Relaxed surfaces of FeNbO4 (I41md)

Miller indices refer to the conventional cell with roughly a = 6.6 Å, c = 6.1 Å. A slab's termination, or an adsorbate's site, needn't be the most stable one. Unless it was free, the lattice is the bulk crystal's, which may come from another functional.

A (110) slab (4 Fe, 4 Nb and 16 O atoms), relaxed in r2SCAN:
24
Lattice="5.5787 0 0 -2.2803 5.0914 0 0 0 23.6687" pbc="T T F"
O 4.257 0.871 7.32
O 0.186 3.479 7.349
Nb -0.968 2.388 8.291
Fe 0.643 5.044 8.39
O 2.754 1.847 9.077
O -1.222 4.354 9.178
O 0.034 1.759 9.732
O 1.679 4.352 9.8
Fe 1.754 2.494 10.552
Nb -2.17 4.924 10.703
O 1.605 0.735 11.546
O 3.304 3.272 11.575
O 4.394 0.735 12.124
O 0.515 3.273 12.094
Nb 0.619 4.925 12.965
Fe -1.036 2.495 13.116
O 2.824 1.76 13.937
O -1.111 4.352 13.87
O 1.568 4.356 14.491
O -0.035 1.849 14.591
Fe -2.146 5.046 15.279
Nb 1.821 2.39 15.377
O 1.467 0.874 16.349
O 2.975 3.481 16.32

A (110) slab with OH added as an adsorbate (4 Fe, 1 H, 4 Nb and 17 O atoms, net moment 1 μB), relaxed in r2SCAN with the first 14 atoms held:
26
Lattice="5.5787 0 0 -2.2803 5.0914 0 0 0 23.6687" pbc="T T F"
O 4.257 0.871 6.07
O 0.186 3.479 6.099
Nb -0.968 2.388 7.041
Fe 0.643 5.044 7.14
O 2.754 1.847 7.827
O -1.222 4.354 7.928
O 0.034 1.759 8.482
O 1.679 4.352 8.55
Fe 1.754 2.494 9.302
Nb -2.17 4.924 9.453
O 1.605 0.735 10.296
O 3.304 3.272 10.325
O 0.515 3.273 10.844
O 4.394 0.735 10.874
Nb 0.609 4.945 11.724
Fe 4.448 2.464 11.863
O -1.028 4.246 12.636
O 2.755 1.707 12.702
O -0.007 1.622 13.23
O 1.79 4.345 13.175
Fe -2.176 5.049 13.934
Nb 1.747 2.457 14.311
O 1.425 0.673 14.943
O 3.234 3.456 14.945
O 0.444 3.236 15.394
H -0.525 3.332 15.415

A (110) slab (4 Fe, 4 Nb and 16 O atoms), relaxed in HSE06+D4 with the first 14 atoms held:
24
Lattice="5.5787 0 0 -2.2803 5.0914 0 0 0 23.6687" pbc="T T F"
O 4.257 0.871 6.07
O 0.186 3.479 6.099
Nb -0.968 2.388 7.041
Fe 0.643 5.044 7.14
O 2.754 1.847 7.827
O -1.222 4.354 7.928
O 0.034 1.759 8.482
O 1.679 4.352 8.55
Fe 1.754 2.494 9.302
Nb -2.17 4.924 9.453
O 1.605 0.735 10.296
O 3.304 3.272 10.325
O 0.515 3.273 10.844
O 4.394 0.735 10.874
Nb 0.619 4.915 11.7
Fe -1.043 2.487 11.851
O -1.085 4.357 12.596
O 2.833 1.74 12.67
O 1.591 4.342 13.192
O -0.019 1.849 13.323
Fe -2.154 5.037 13.994
Nb 1.82 2.371 14.092
O 2.951 3.471 15.029
O 1.479 0.868 15.056

A (110) slab with OH added as an adsorbate (4 Fe, 1 H, 4 Nb and 17 O atoms, net moment 1 μB), relaxed in HSE06+D4 with the first 14 atoms held:
26
Lattice="5.5787 0 0 -2.2803 5.0914 0 0 0 23.6687" pbc="T T F"
O 4.257 0.871 6.07
O 0.186 3.479 6.099
Nb -0.968 2.388 7.041
Fe 0.643 5.044 7.14
O 2.754 1.847 7.827
O -1.222 4.354 7.928
O 0.034 1.759 8.482
O 1.679 4.352 8.55
Fe 1.754 2.494 9.302
Nb -2.17 4.924 9.453
O 1.605 0.735 10.296
O 3.304 3.272 10.325
O 0.515 3.273 10.844
O 4.394 0.735 10.874
Nb 0.608 4.929 11.701
Fe 4.43 2.457 11.853
O -1.003 4.261 12.612
O 2.768 1.696 12.691
O 1.797 4.336 13.141
O 0.014 1.626 13.214
Fe -2.167 5.062 13.91
Nb 1.754 2.467 14.273
O 1.418 0.687 14.915
O 3.231 3.453 14.905
O 0.462 3.238 15.35
H -0.502 3.338 15.395
